Relaxed point defects in Zn5Te4Se (P3m1)

Each is one defect in a periodic cell, named by the atoms that it adds and removes. Nearby atoms may have rearranged, and its site needn't be the most stable one. Unless it was free, the lattice is the bulk crystal's, which may come from another functional.

Sn in place of one Te atom (Se8SnTe31Zn40, charge +2), relaxed in r2SCAN+rVV10:
80
Lattice="8.4617 0 0 4.2309 7.328 0 0 0 34.8023" pbc="T T T"
Zn 4.256 0.045 0.035
Zn 8.486 0.045 0.038
Zn 6.369 3.71 0.038
Zn 10.601 3.708 0.04
Te 2.105 3.646 2.649
Te 6.336 3.647 2.648
Te 8.45 7.309 2.645
Te 12.682 7.311 2.648
Zn 4.201 2.403 3.608
Zn 8.431 2.405 3.611
Zn 6.315 6.069 3.61
Zn 10.546 6.069 3.611
Se 4.227 2.465 6.038
Se 8.456 2.466 6.04
Se 6.341 6.13 6.041
Se 10.572 6.13 6.041
Zn 4.237 0.04 6.735
Zn 8.468 0.041 6.739
Zn 6.353 3.705 6.737
Zn 10.585 3.703 6.732
Te 6.32 3.633 9.366
Te 10.552 3.632 9.361
Te 8.443 7.304 9.368
Te 12.669 7.295 9.368
Zn 4.191 2.405 10.279
Zn 8.426 2.4 10.269
Zn 6.318 6.064 10.266
Zn 10.54 6.059 10.271
Se 4.253 2.442 12.739
Se 8.481 2.428 12.724
Se 6.376 6.105 12.72
Se 10.594 6.088 12.73
Zn 4.271 0.009 13.404
Zn 2.142 3.658 13.395
Zn 6.384 3.677 13.368
Zn 4.263 7.317 13.368
Te 6.332 3.643 16.045
Te 4.214 7.233 16.029
Te 2.089 3.587 16.085
Te 8.46 7.287 16.062
Zn 8.424 2.339 16.862
Zn 4.224 2.395 16.949
Zn 10.549 6.027 16.949
Zn 6.343 6.072 16.973
Sn 8.172 2.423 19.5
Te 4.39 2.415 19.609
Te 10.535 6.113 19.601
Te 6.296 6.25 19.598
Zn 4.197 0.007 20.643
Zn 8.466 0.087 20.596
Zn 2.627 3.902 20.749
Zn 6.488 3.945 20.68
Te 10.548 3.632 23.227
Te 8.45 7.315 23.238
Te 12.67 7.311 23.207
Te 6.303 3.706 23.252
Zn 8.377 2.401 24.15
Zn 4.202 2.416 24.18
Zn 6.32 6.128 24.209
Zn 10.56 6.076 24.168
Te 4.244 2.469 26.787
Te 8.475 2.48 26.762
Te 6.352 6.147 26.807
Te 10.584 6.133 26.78
Zn 4.25 0.041 27.725
Zn 8.469 0.053 27.716
Zn 6.371 3.705 27.714
Zn 10.596 3.704 27.716
Te 2.108 3.651 30.333
Te 6.342 3.653 30.333
Te 8.459 7.315 30.341
Te 12.686 7.321 30.332
Zn 4.213 2.415 31.272
Zn 8.442 2.415 31.276
Zn 6.326 6.08 31.271
Zn 10.564 6.076 31.275
Te 4.239 2.47 33.889
Te 8.469 2.47 33.891
Te 6.354 6.133 33.889
Te 10.586 6.131 33.891

Sn in place of one Te atom (Se8SnTe31Zn40, charge +1, atomic moments summing to 0.6 μB), relaxed in r2SCAN+rVV10:
80
Lattice="8.4617 0 0 4.2309 7.328 0 0 0 34.8023" pbc="T T T"
Zn 4.244 0.031 0.049
Zn 8.464 0.036 0.028
Zn 6.35 3.701 0.043
Zn 10.593 3.696 0.028
Te 2.109 3.641 2.641
Te 4.219 7.309 2.64
Te 6.334 3.646 2.651
Te 8.454 7.303 2.657
Zn 4.21 2.406 3.595
Zn 8.441 2.407 3.588
Zn 6.32 6.074 3.593
Zn 10.561 6.067 3.593
Se 4.228 2.463 6.029
Se 8.461 2.463 6.024
Se 6.344 6.129 6.028
Se 10.577 6.125 6.027
Zn 4.242 0.037 6.73
Zn 8.471 0.038 6.731
Zn 6.356 3.701 6.727
Zn 10.586 3.701 6.735
Te 2.101 3.635 9.367
Te 6.33 3.641 9.357
Te 8.451 7.296 9.361
Te 12.675 7.304 9.361
Zn 4.213 2.401 10.281
Zn 8.431 2.407 10.286
Zn 6.32 6.071 10.282
Zn 10.558 6.067 10.295
Se 4.285 2.451 12.729
Se 8.492 2.455 12.732
Se 6.386 6.123 12.728
Se 10.626 6.113 12.743
Zn 0.066 0.032 13.429
Zn 4.285 0.021 13.406
Zn 2.171 3.672 13.387
Zn 6.406 3.702 13.43
Te 2.164 3.575 16.037
Te 6.377 3.693 16.081
Te 4.269 7.304 16.074
Te 8.508 7.302 16.061
Zn 10.612 6.014 16.873
Zn 4.295 2.403 16.983
Zn 8.464 2.418 16.952
Zn 6.384 6.117 17.037
Te 10.697 6.012 19.516
Te 4.307 2.429 19.622
Te 8.473 2.515 19.597
Te 6.451 6.182 19.696
Zn 0.038 0.04 20.413
Zn 2.177 3.627 20.544
Zn 8.684 7.318 20.508
Zn 6.361 3.731 20.571
Sn 7.813 0.426 22.943
Te 2.207 3.335 23.181
Te 6.325 3.969 23.212
Te 9.116 7.247 23.158
Zn 4.449 2.346 24.135
Zn 8.348 2.601 24.271
Zn 5.048 5.95 24.306
Zn 10.854 5.626 24.366
Te 6.276 6.184 26.671
Te 4.251 2.448 26.759
Te 8.424 2.486 26.845
Te 10.576 6.066 26.888
Zn 4.202 0.034 27.682
Zn 6.317 3.777 27.729
Zn 8.474 0.029 27.791
Zn 2.142 3.629 27.781
Te 6.319 3.674 30.345
Te 8.423 7.298 30.307
Te 8.423 -0.001 30.387
Te 2.107 3.62 30.378
Zn 4.225 2.396 31.286
Zn 8.416 2.437 31.303
Zn 6.306 6.094 31.307
Zn 10.524 6.071 31.274
Te 4.236 2.452 33.897
Te 8.455 2.473 33.912
Te 6.347 6.133 33.915
Te 10.57 6.124 33.891

Sn in place of one Te atom (Se18SnTe71Zn90, charge -1, atomic moments summing to 0.6 μB), relaxed in r2SCAN+rVV10:
180
Lattice="12.6926 0 0 6.3463 10.9921 0 0 0 34.8023" pbc="T T T"
Zn 4.227 0.028 0.017
Zn 8.461 0.029 0.014
Zn 12.688 0.026 0.017
Zn 6.34 3.688 0.02
Zn 10.573 3.692 0.015
Zn 14.804 3.691 0.019
Zn 8.455 7.353 0.015
Zn 12.688 7.36 0.02
Zn 16.916 7.354 0.016
Te 10.566 3.641 2.647
Te 4.221 7.306 2.648
Te 8.449 7.305 2.647
Te 6.337 10.973 2.65
Te 10.567 10.969 2.649
Te 14.798 10.968 2.646
Te 2.106 3.641 2.65
Te 6.337 3.639 2.65
Te 12.682 7.304 2.651
Zn 4.219 2.412 3.581
Zn 8.451 2.411 3.58
Zn 12.679 2.417 3.581
Zn 6.333 6.076 3.58
Zn 10.562 6.077 3.579
Zn 14.797 6.078 3.579
Zn 8.45 9.741 3.58
Zn 12.681 9.741 3.58
Zn 16.913 9.742 3.579
Se 4.225 2.467 6.032
Se 8.458 2.466 6.031
Se 12.687 2.469 6.032
Se 6.341 6.132 6.031
Se 10.571 6.131 6.03
Se 14.804 6.132 6.03
Se 8.457 9.795 6.031
Se 12.688 9.796 6.031
Se 16.919 9.796 6.03
Zn 4.23 0.035 6.74
Zn 8.462 0.035 6.741
Zn 12.692 0.036 6.742
Zn 6.346 3.699 6.737
Zn 10.576 3.7 6.74
Zn 14.807 3.7 6.74
Zn 8.461 7.364 6.74
Zn 12.693 7.363 6.736
Zn 16.923 7.364 6.741
Te 6.318 3.654 9.371
Te 10.548 3.653 9.375
Te 14.78 3.653 9.374
Te 8.432 7.316 9.375
Te 12.665 7.317 9.37
Te 16.896 7.319 9.375
Te 10.55 10.98 9.373
Te 14.781 10.98 9.375
Te 19.014 10.984 9.377
Zn 4.201 2.427 10.311
Zn 8.428 2.427 10.312
Zn 12.661 2.43 10.315
Zn 6.313 6.089 10.314
Zn 10.547 6.092 10.311
Zn 14.775 6.092 10.31
Zn 8.433 9.753 10.314
Zn 12.662 9.752 10.311
Zn 16.894 9.756 10.315
Se 14.796 6.116 12.75
Se 12.683 9.775 12.75
Se 4.221 2.451 12.751
Se 8.45 2.451 12.751
Se 12.682 2.456 12.754
Se 6.335 6.108 12.753
Se 10.571 6.12 12.75
Se 8.454 9.777 12.753
Se 16.911 9.777 12.754
Zn 4.229 0.014 13.459
Zn 8.451 0.016 13.457
Zn 12.686 0.015 13.463
Zn 6.337 3.671 13.47
Zn 10.568 3.685 13.455
Zn 14.804 3.683 13.46
Zn 8.454 7.338 13.458
Zn 12.688 7.342 13.467
Zn 16.916 7.337 13.461
Te 2.12 3.642 16.087
Te 6.337 3.63 16.104
Te 10.552 3.647 16.081
Te 4.225 7.289 16.088
Te 8.456 7.29 16.083
Te 12.691 7.301 16.1
Te 6.34 10.974 16.082
Te 10.582 10.965 16.086
Te 14.791 10.968 16.086
Zn 8.453 2.405 17.048
Zn 12.675 2.436 16.99
Zn 6.34 6.069 17.041
Zn 10.574 6.075 17.038
Zn 14.801 6.071 17.049
Zn 8.463 9.731 16.995
Zn 12.685 9.734 17.048
Zn 16.907 9.733 16.993
Zn 4.222 2.404 17.052
Te 12.686 2.432 19.592
Te 8.44 9.778 19.599
Te 16.937 9.776 19.6
Te 4.208 2.428 19.67
Te 8.456 2.435 19.668
Te 6.341 6.101 19.662
Te 10.569 6.102 19.655
Te 14.808 6.095 19.67
Te 12.686 9.78 19.67
Zn 10.605 3.648 20.58
Zn 14.769 3.641 20.605
Zn 6.327 3.656 20.586
Zn 12.69 7.334 20.581
Zn 8.462 7.364 20.573
Zn 16.921 7.364 20.569
Zn 10.541 10.966 20.602
Zn 14.843 10.967 20.581
Zn 12.691 0.019 20.658
Sn 12.667 0.006 23.175
Te 6.283 3.615 23.211
Te 14.709 3.622 23.23
Te 10.53 3.689 23.205
Te 8.454 7.269 23.2
Te 12.677 7.318 23.213
Te 16.915 7.329 23.204
Te 10.47 10.922 23.228
Te 14.826 10.96 23.214
Zn 4.145 2.392 24.1
Zn 8.436 2.421 24.099
Zn 6.325 6.067 24.102
Zn 14.804 6.07 24.103
Zn 12.651 9.778 24.1
Zn 12.539 2.316 24.156
Zn 10.552 6.092 24.15
Zn 8.244 9.682 24.159
Zn 16.956 9.753 24.237
Te 4.192 2.431 26.756
Te 8.452 2.452 26.753
Te 12.665 2.48 26.803
Te 6.327 6.102 26.756
Te 10.559 6.126 26.785
Te 14.792 6.114 26.752
Te 8.443 9.756 26.798
Te 12.675 9.791 26.752
Te 16.901 9.768 26.846
Zn 8.434 0.026 27.709
Zn 12.695 0.036 27.698
Zn 6.316 3.65 27.663
Zn 10.559 3.689 27.717
Zn 14.794 3.684 27.706
Zn 8.433 7.332 27.717
Zn 16.909 7.312 27.709
Zn 12.69 7.355 27.68
Zn 10.553 10.985 27.704
Te 2.102 3.641 30.343
Te 6.325 3.641 30.313
Te 4.218 7.296 30.346
Te 12.681 7.308 30.326
Te 10.563 10.97 30.341
Te 14.79 10.974 30.346
Te 19.024 10.973 30.345
Te 10.554 3.64 30.351
Te 8.446 7.301 30.352
Zn 4.219 2.415 31.261
Zn 8.43 2.421 31.263
Zn 12.676 2.414 31.264
Zn 6.333 6.069 31.266
Zn 10.567 6.077 31.263
Zn 14.787 6.079 31.264
Zn 8.442 9.744 31.263
Zn 12.677 9.74 31.263
Zn 16.91 9.74 31.258
Te 4.223 2.462 33.895
Te 8.452 2.465 33.897
Te 12.686 2.461 33.9
Te 6.335 6.122 33.9
Te 10.571 6.13 33.899
Te 14.795 6.127 33.899
Te 8.454 9.789 33.899
Te 12.687 9.794 33.896
Te 16.917 9.788 33.895
